Relaxed point defects in Ca2PCl (Fd-3m)

Each is one defect in a periodic cell, named by the atoms that it adds and removes. Nearby atoms may have rearranged, and its site needn't be the most stable one. Unless it was free, the lattice is the bulk crystal's, which may come from another functional.

O in place of one P atom (Ca64Cl32OP31, charge +1), relaxed in r2SCAN:
128
Lattice="-11.7733 0 11.7733 0 11.7733 11.7733 -11.7733 11.7733 0" pbc="T T T"
Ca -11.677 11.87 2.508
Ca -5.752 6.023 2.803
Cl -2.88 0.008 2.876
P -0.033 2.88 2.87
P -2.946 5.882 2.942
P -5.892 8.828 2.943
Cl -11.766 8.892 2.879
P -8.896 11.741 2.872
Ca -2.839 3.083 3.091
Ca -8.691 8.935 3.091
Ca -8.725 11.626 5.726
Ca -11.922 14.823 5.725
Ca -2.808 5.748 5.755
Ca -6.027 8.968 5.754
P -2.943 2.941 5.887
Cl -5.893 5.881 5.882
Cl -14.708 8.84 5.88
P -8.833 8.831 5.887
Cl -11.76 11.789 5.92
P -5.899 11.774 5.897
P -11.774 17.648 5.898
Ca -5.742 2.799 6.025
Ca -8.974 6.031 6.024
Ca -11.637 8.71 6.033
Ca -14.837 11.91 6.033
Ca -11.641 6.045 8.685
Ca -8.969 8.699 8.697
Ca -17.504 11.907 8.687
Ca -5.726 11.917 8.726
Ca -14.85 14.579 8.697
Ca -11.631 17.82 8.726
P -5.891 2.94 8.829
Cl -14.71 5.877 8.837
P -8.835 5.884 8.829
Cl -2.93 5.923 8.842
Cl -17.67 8.837 8.836
P -11.773 8.833 8.835
Cl -5.85 8.845 8.842
P -14.715 11.775 8.835
Cl -8.827 11.77 8.824
Cl -11.779 14.722 8.824
P -5.888 14.714 8.832
P -8.834 17.659 8.832
Cl -8.917 0.01 8.906
Cl -11.766 2.86 8.906
Ca -8.682 3.093 8.931
Ca -6.02 5.754 8.962
Ca -14.574 8.974 8.973
Ca -2.785 8.988 9.004
Ca -11.904 11.644 8.96
Ca -8.705 14.843 8.963
Ca -8.69 5.739 11.623
Ca -11.908 8.976 11.638
Ca -14.575 11.641 11.639
Ca -6.048 14.832 11.637
Ca -17.811 14.856 11.621
Ca -8.716 17.501 11.638
P -8.899 2.878 11.741
Ca -2.508 11.668 11.679
Ca -11.878 21.03 11.679
Cl -14.622 2.883 11.757
Cl -11.789 5.817 11.753
P -5.88 5.893 11.769
P -14.717 8.832 11.777
Cl -8.842 8.805 11.78
Cl -20.665 8.923 11.759
Cl -17.735 11.758 11.751
P -11.775 11.774 11.77
Cl -5.923 11.76 11.756
Cl -14.742 14.707 11.78
P -8.841 14.707 11.767
Cl -11.786 17.629 11.757
P -5.897 17.651 11.773
P -14.649 20.671 11.806
Ca -11.66 2.81 11.891
Ca -14.86 6.033 11.909
Ca -17.515 8.689 11.91
Ca -5.713 8.723 11.918
Ca -20.766 11.886 11.891
Ca -8.964 11.899 11.897
Ca -11.648 14.583 11.899
Ca -14.824 17.833 11.917
O -11.905 23.402 11.936
Ca -14.856 8.692 14.581
Ca -11.645 11.904 14.568
Ca -20.768 14.552 14.565
Ca -8.98 14.568 14.569
Ca -17.523 17.798 14.577
Ca -14.86 20.46 14.604
Cl -8.852 5.852 14.695
Cl -11.779 8.819 14.726
P -5.889 8.83 14.714
Cl -14.728 11.769 14.725
P -8.839 11.765 14.709
Cl -17.697 14.695 14.695
P -11.784 14.709 14.709
Cl -5.882 14.705 14.705
P -14.718 17.659 14.714
Cl -8.842 17.665 14.705
Ca -8.698 8.961 14.847
Ca -6.034 11.634 14.829
Ca -14.587 14.849 14.847
Ca -11.913 17.514 14.83
Ca -11.925 5.727 14.856
Ca -17.824 11.623 14.854
Ca -8.69 11.637 17.499
Ca -11.911 14.859 17.498
Ca -14.58 17.522 17.515
Ca -17.799 20.742 17.514
Cl -20.619 14.702 17.615
P -8.831 8.831 17.662
Cl -14.698 8.85 17.687
Cl -11.758 11.789 17.716
P -5.883 11.771 17.65
P -14.716 14.716 17.662
Cl -8.841 14.707 17.668
Cl -17.661 17.659 17.662
P -11.776 17.665 17.651
Ca -11.625 8.686 17.817
Ca -14.861 11.921 17.817
Ca -17.529 14.581 17.797
Ca -20.739 17.791 17.796
Ca -14.867 14.611 20.459
Ca -20.71 20.453 20.459
Ca -11.89 11.657 20.681
P -14.64 11.808 20.667
Ca -17.804 17.516 20.743
P -23.512 20.679 20.667
